Relaxed structures from a DFT study of Pt on Si's site in Si (Fd-3m)

They can include metastable forms, forms that only their symmetry keeps from distorting, and reference structures, such as a clean host or a free molecule. Many lattices were held, and may come from another functional. Learned potentials proposed many of the starting structures, and made any amorphous part.

A supercell with the defect (1 Pt and 215 Si atoms, charge -1, net moment 1 μB), relaxed in HSE06:
216
Lattice="16.3327 0 0 0 0 16.3327 0 -16.3327 0" pbc="T T T"
Si 0.694 -15.664 0.63
Pt 14.36 -1.943 0.611
Si 11.634 -15.752 0.696
Si 6.126 -15.652 0.679
Si 8.871 -12.954 0.684
Si 14.294 -12.954 0.677
Si 3.417 -12.915 0.673
Si 0.675 -10.207 0.679
Si 6.129 -10.204 0.683
Si 11.575 -10.212 0.681
Si 3.378 -7.463 0.685
Si 8.846 -7.489 0.681
Si 14.287 -7.466 0.684
Si 6.121 -4.765 0.681
Si 0.607 -4.672 0.698
Si 11.567 -4.739 0.674
Si 3.398 -2.039 0.677
Si 8.847 -2.046 0.683
Si 4.764 -14.289 2.038
Si 10.249 -14.34 2.03
Si 15.649 -14.343 2.02
Si 2.033 -11.576 2.036
Si 7.498 -11.579 2.038
Si 12.935 -11.583 2.035
Si 4.748 -8.842 2.038
Si 10.211 -8.85 2.041
Si 15.647 -8.839 2.037
Si 1.998 -6.079 2.032
Si 7.476 -6.133 2.043
Si 12.925 -6.101 2.044
Si 4.758 -3.402 2.038
Si 2.028 -0.679 2.031
Si 7.486 -0.682 2.04
Si 10.191 -3.415 2.056
Si 15.55 -3.291 2.084
Si 12.935 -0.886 2.091
Si 3.395 -15.654 3.391
Si 8.852 -15.659 3.401
Si 14.281 -15.726 3.374
Si 0.668 -12.957 3.384
Si 11.577 -12.951 3.395
Si 6.127 -12.929 3.4
Si 3.392 -10.211 3.398
Si 8.851 -10.214 3.401
Si 14.29 -10.211 3.395
Si 0.671 -7.471 3.397
Si 6.116 -7.494 3.403
Si 11.57 -7.479 3.397
Si 3.393 -4.76 3.4
Si 8.831 -4.774 3.408
Si 14.283 -4.747 3.421
Si 0.681 -2.038 3.416
Si 6.122 -2.043 3.4
Si 11.51 -2.069 3.471
Si 12.94 -14.321 4.743
Si 15.653 -11.581 4.749
Si 2.039 -14.294 4.76
Si 7.49 -14.291 4.756
Si 4.762 -11.567 4.757
Si 10.214 -11.582 4.755
Si 7.484 -8.854 4.762
Si 2.035 -8.841 4.753
Si 12.928 -8.847 4.757
Si 4.756 -6.128 4.759
Si 10.204 -6.129 4.767
Si 15.643 -6.124 4.77
Si 2.045 -3.401 4.77
Si 7.476 -3.406 4.767
Si 12.909 -3.419 4.796
Si 4.76 -0.678 4.757
Si 10.176 -0.684 4.799
Si 15.658 -0.683 4.778
Si 6.126 -15.651 6.118
Si 11.57 -15.657 6.124
Si 0.681 -15.65 6.131
Si 3.402 -12.929 6.118
Si 8.849 -12.932 6.121
Si 14.291 -12.944 6.112
Si 0.678 -10.21 6.112
Si 6.123 -10.21 6.124
Si 11.569 -10.213 6.118
Si 3.398 -7.488 6.122
Si 8.844 -7.492 6.125
Si 14.287 -7.488 6.126
Si 0.678 -4.763 6.124
Si 6.117 -4.769 6.125
Si 11.559 -4.779 6.149
Si 3.405 -2.039 6.128
Si 8.829 -2.049 6.144
Si 14.288 -2.046 6.131
Si 4.766 -14.288 7.478
Si 10.212 -14.29 7.483
Si 15.654 -14.287 7.488
Si 2.043 -11.564 7.477
Si 7.487 -11.571 7.484
Si 12.934 -11.573 7.477
Si 10.208 -8.853 7.485
Si 15.651 -8.851 7.479
Si 4.762 -8.846 7.484
Si 2.039 -6.125 7.484
Si 7.484 -6.127 7.486
Si 12.927 -6.137 7.499
Si 4.762 -3.404 7.488
Si 10.2 -3.408 7.498
Si 15.651 -3.405 7.49
Si 2.044 -0.678 7.489
Si 7.48 -0.679 7.489
Si 12.93 -0.682 7.49
Si 8.851 -15.652 8.845
Si 14.293 -15.65 8.847
Si 3.41 -15.647 8.842
Si 0.683 -12.918 8.841
Si 6.126 -12.931 8.845
Si 11.572 -12.928 8.845
Si 3.403 -10.207 8.845
Si 8.847 -10.21 8.847
Si 14.29 -10.204 8.844
Si 0.677 -7.488 8.844
Si 6.124 -7.486 8.847
Si 3.398 -4.765 8.848
Si 14.29 -4.767 8.849
Si 0.681 -2.041 8.847
Si 6.13 -2.043 8.842
Si 11.569 -2.044 8.849
Si 11.567 -7.498 8.856
Si 8.842 -4.769 8.856
Si 2.047 -14.281 10.197
Si 7.491 -14.29 10.207
Si 12.934 -14.288 10.208
Si 4.765 -11.568 10.206
Si 10.213 -11.567 10.21
Si 15.657 -11.552 10.201
Si 2.041 -8.845 10.208
Si 7.487 -8.846 10.208
Si 12.931 -8.849 10.221
Si 4.764 -6.123 10.209
Si 10.208 -6.131 10.212
Si 15.652 -6.126 10.211
Si 2.042 -3.4 10.209
Si 7.481 -3.405 10.21
Si 12.931 -3.404 10.21
Si 4.784 -0.675 10.191
Si 10.21 -0.681 10.21
Si 15.656 -0.677 10.207
Si 3.436 -2.038 11.536
Si 11.578 -15.657 11.572
Si 0.693 -15.642 11.555
Si 6.132 -15.65 11.568
Si 3.405 -12.925 11.57
Si 8.856 -12.932 11.57
Si 14.298 -12.913 11.554
Si 0.679 -10.197 11.575
Si 6.126 -10.207 11.568
Si 11.573 -10.214 11.581
Si 3.399 -7.48 11.57
Si 8.847 -7.489 11.575
Si 14.288 -7.474 11.583
Si 0.673 -4.758 11.573
Si 6.123 -4.764 11.575
Si 11.568 -4.765 11.571
Si 8.842 -2.041 11.565
Si 14.293 -2.04 11.567
Si 4.774 -14.284 12.928
Si 10.215 -14.296 12.934
Si 15.659 -14.27 12.904
Si 2.042 -11.562 12.93
Si 7.495 -11.566 12.929
Si 12.935 -11.58 12.941
Si 4.763 -8.843 12.929
Si 10.215 -8.844 12.937
Si 15.65 -8.836 12.941
Si 2.037 -6.118 12.935
Si 7.486 -6.125 12.934
Si 4.761 -3.4 12.932
Si 10.2 -3.404 12.921
Si 15.658 -3.386 12.937
Si 2.097 -0.668 12.874
Si 7.488 -0.681 12.933
Si 12.94 -0.681 12.936
Si 12.935 -6.098 12.952
Si 0.752 -2.013 14.211
Si 8.851 -15.655 14.296
Si 14.338 -15.655 14.26
Si 3.414 -15.644 14.281
Si 11.588 -12.959 14.307
Si 0.686 -12.927 14.286
Si 6.133 -12.924 14.291
Si 3.399 -10.197 14.292
Si 8.857 -10.212 14.296
Si 14.292 -10.208 14.298
Si 0.666 -7.462 14.305
Si 6.124 -7.485 14.294
Si 11.573 -7.476 14.297
Si 3.393 -4.755 14.3
Si 8.848 -4.763 14.292
Si 14.271 -4.697 14.329
Si 6.125 -2.041 14.293
Si 11.564 -2.047 14.282
Si 15.743 -0.696 15.539
Si 2.062 -14.275 15.647
Si 4.773 -11.555 15.648
Si 2.024 -3.382 15.645
Si 10.213 -0.692 15.649
Si 7.49 -14.292 15.653
Si 12.956 -14.345 15.655
Si 10.221 -11.583 15.653
Si 15.651 -11.578 15.654
Si 2.031 -8.835 15.654
Si 7.49 -8.849 15.652
Si 12.933 -8.84 15.658
Si 4.757 -6.123 15.653
Si 10.207 -6.122 15.658
Si 15.636 -6.083 15.662
Si 7.484 -3.404 15.654
Si 12.921 -3.312 15.712
Si 4.763 -0.678 15.65

A supercell with the defect (1 Pt and 215 Si atoms, charge -1, net moment 3 μB), relaxed in HSE06:
216
Lattice="16.3327 0 0 0 0 16.3327 0 -16.3327 0" pbc="T T T"
Si 0.673 -15.662 0.67
Si 6.125 -15.654 0.681
Si 11.573 -15.658 0.693
Si 3.404 -12.929 0.679
Si 8.844 -12.928 0.681
Si 14.292 -12.936 0.682
Si 0.679 -10.208 0.681
Si 6.124 -10.209 0.679
Si 11.57 -10.208 0.681
Si 3.406 -7.489 0.681
Si 8.843 -7.489 0.678
Si 14.291 -7.481 0.68
Si 0.677 -4.76 0.693
Si 6.125 -4.763 0.681
Si 11.577 -4.757 0.666
Si 3.397 -2.042 0.68
Si 8.853 -2.043 0.681
Pt 14.286 -2.045 0.682
Si 4.763 -14.292 2.041
Si 10.206 -14.288 2.039
Si 15.652 -14.301 2.04
Si 2.042 -11.57 2.041
Si 7.485 -11.567 2.041
Si 12.932 -11.571 2.04
Si 4.767 -8.849 2.041
Si 10.21 -8.844 2.041
Si 15.652 -8.844 2.04
Si 2.046 -6.127 2.039
Si 7.489 -6.123 2.04
Si 12.934 -6.111 2.038
Si 4.761 -3.401 2.04
Si 10.221 -3.401 2.038
Si 15.644 -3.39 2.028
Si 2.031 -0.683 2.041
Si 7.489 -0.681 2.04
Si 12.943 -0.688 2.031
Si 3.398 -15.657 3.398
Si 8.849 -15.653 3.403
Si 14.281 -15.655 3.399
Si 0.677 -12.934 3.398
Si 6.124 -12.931 3.402
Si 11.569 -12.931 3.403
Si 3.402 -10.209 3.403
Si 8.849 -10.207 3.402
Si 14.292 -10.208 3.402
Si 0.681 -7.484 3.404
Si 6.126 -7.485 3.402
Si 11.575 -7.479 3.398
Si 3.402 -4.764 3.403
Si 8.852 -4.759 3.398
Si 14.306 -4.756 3.396
Si 0.675 -2.053 3.399
Si 6.125 -2.042 3.401
Si 11.574 -2.027 3.395
Si 12.933 -3.398 4.749
Si 2.04 -14.293 4.761
Si 7.487 -14.292 4.762
Si 12.933 -14.288 4.766
Si 4.764 -11.569 4.763
Si 10.21 -11.568 4.762
Si 15.653 -11.57 4.762
Si 2.041 -8.846 4.763
Si 7.488 -8.845 4.763
Si 12.931 -8.844 4.762
Si 4.765 -6.124 4.762
Si 10.211 -6.121 4.76
Si 15.649 -6.127 4.765
Si 2.045 -3.4 4.765
Si 7.489 -3.402 4.762
Si 4.763 -0.68 4.761
Si 10.205 -0.683 4.766
Si 15.65 -0.681 4.754
Si 0.677 -15.656 6.121
Si 6.124 -15.653 6.124
Si 11.568 -15.652 6.122
Si 3.401 -12.932 6.124
Si 8.848 -12.931 6.124
Si 14.291 -12.927 6.128
Si 0.68 -10.208 6.125
Si 6.125 -10.208 6.124
Si 11.57 -10.207 6.123
Si 3.402 -7.485 6.124
Si 8.849 -7.483 6.122
Si 14.294 -7.489 6.128
Si 0.68 -4.764 6.121
Si 6.126 -4.763 6.123
Si 11.574 -4.758 6.117
Si 3.405 -2.042 6.128
Si 8.844 -2.039 6.128
Si 14.291 -2.042 6.119
Si 4.763 -14.292 7.485
Si 10.209 -14.292 7.485
Si 15.653 -14.292 7.485
Si 2.041 -11.57 7.486
Si 7.487 -11.569 7.485
Si 12.93 -11.566 7.487
Si 4.764 -8.846 7.485
Si 10.209 -8.845 7.484
Si 15.652 -8.848 7.488
Si 2.04 -6.123 7.484
Si 7.487 -6.123 7.484
Si 12.931 -6.122 7.482
Si 4.766 -3.402 7.487
Si 10.21 -3.402 7.483
Si 15.652 -3.401 7.483
Si 2.041 -0.68 7.484
Si 7.484 -0.681 7.487
Si 12.931 -0.681 7.483
Si 3.401 -15.653 8.848
Si 8.847 -15.653 8.848
Si 14.291 -15.653 8.847
Si 0.68 -12.931 8.848
Si 6.124 -12.931 8.847
Si 11.569 -12.931 8.848
Si 3.402 -10.208 8.848
Si 8.847 -10.208 8.847
Si 14.293 -10.209 8.848
Si 0.68 -7.485 8.848
Si 6.125 -7.485 8.847
Si 11.57 -7.484 8.845
Si 3.401 -4.763 8.848
Si 8.848 -4.763 8.845
Si 14.291 -4.763 8.847
Si 0.679 -2.042 8.847
Si 6.124 -2.04 8.848
Si 11.57 -2.042 8.847
Si 2.04 -14.293 10.21
Si 7.486 -14.292 10.209
Si 12.931 -14.291 10.209
Si 4.763 -11.57 10.209
Si 10.208 -11.569 10.208
Si 15.651 -11.568 10.207
Si 2.041 -8.847 10.209
Si 7.487 -8.846 10.208
Si 12.93 -8.848 10.205
Si 4.763 -6.124 10.208
Si 10.209 -6.123 10.207
Si 15.653 -6.122 10.209
Si 2.041 -3.402 10.209
Si 7.484 -3.403 10.206
Si 12.931 -3.401 10.209
Si 4.764 -0.682 10.207
Si 10.21 -0.68 10.209
Si 15.651 -0.681 10.21
Si 0.679 -15.653 11.573
Si 6.123 -15.653 11.57
Si 11.573 -15.656 11.573
Si 3.401 -12.932 11.571
Si 8.848 -12.932 11.571
Si 14.293 -12.929 11.568
Si 0.68 -10.209 11.571
Si 6.124 -10.208 11.57
Si 11.569 -10.209 11.57
Si 3.401 -7.485 11.571
Si 8.847 -7.485 11.57
Si 14.291 -7.489 11.566
Si 0.676 -4.759 11.575
Si 6.124 -4.763 11.57
Si 11.568 -4.764 11.57
Si 3.404 -2.04 11.567
Si 8.844 -2.042 11.566
Si 14.291 -2.042 11.574
Si 4.762 -14.293 12.932
Si 10.21 -14.293 12.932
Si 15.647 -14.292 12.931
Si 2.04 -11.571 12.932
Si 7.486 -11.57 12.931
Si 12.931 -11.571 12.931
Si 4.763 -8.847 12.931
Si 10.209 -8.846 12.931
Si 15.653 -8.846 12.931
Si 2.04 -6.122 12.932
Si 7.487 -6.123 12.931
Si 12.932 -6.128 12.925
Si 4.763 -3.402 12.93
Si 10.206 -3.4 12.927
Si 15.65 -3.401 12.941
Si 2.042 -0.685 12.929
Si 7.487 -0.68 12.93
Si 12.931 -0.682 12.939
Si 3.398 -15.653 14.293
Si 8.851 -15.657 14.295
Si 14.3 -15.661 14.299
Si 0.679 -12.935 14.293
Si 6.124 -12.932 14.292
Si 11.573 -12.936 14.295
Si 3.401 -10.209 14.292
Si 8.847 -10.209 14.292
Si 14.291 -10.208 14.292
Si 0.676 -7.481 14.296
Si 6.124 -7.486 14.292
Si 11.568 -7.484 14.292
Si 3.397 -4.759 14.295
Si 8.85 -4.764 14.292
Si 14.279 -4.762 14.294
Si 11.573 -2.053 14.295
Si 0.673 -2.031 14.298
Si 6.125 -2.042 14.292
Si 2.042 -14.291 15.657
Si 7.488 -14.292 15.652
Si 12.932 -14.301 15.655
Si 4.765 -11.568 15.653
Si 10.21 -11.57 15.652
Si 15.651 -11.571 15.653
Si 2.041 -8.845 15.652
Si 7.484 -8.849 15.653
Si 12.931 -8.844 15.652
Si 4.762 -6.122 15.651
Si 10.206 -6.127 15.656
Si 15.651 -6.114 15.654
Si 2.031 -3.401 15.654
Si 7.489 -3.402 15.653
Si 12.942 -3.392 15.658
Si 4.762 -0.682 15.652
Si 10.218 -0.682 15.653
Si 15.635 -0.698 15.669
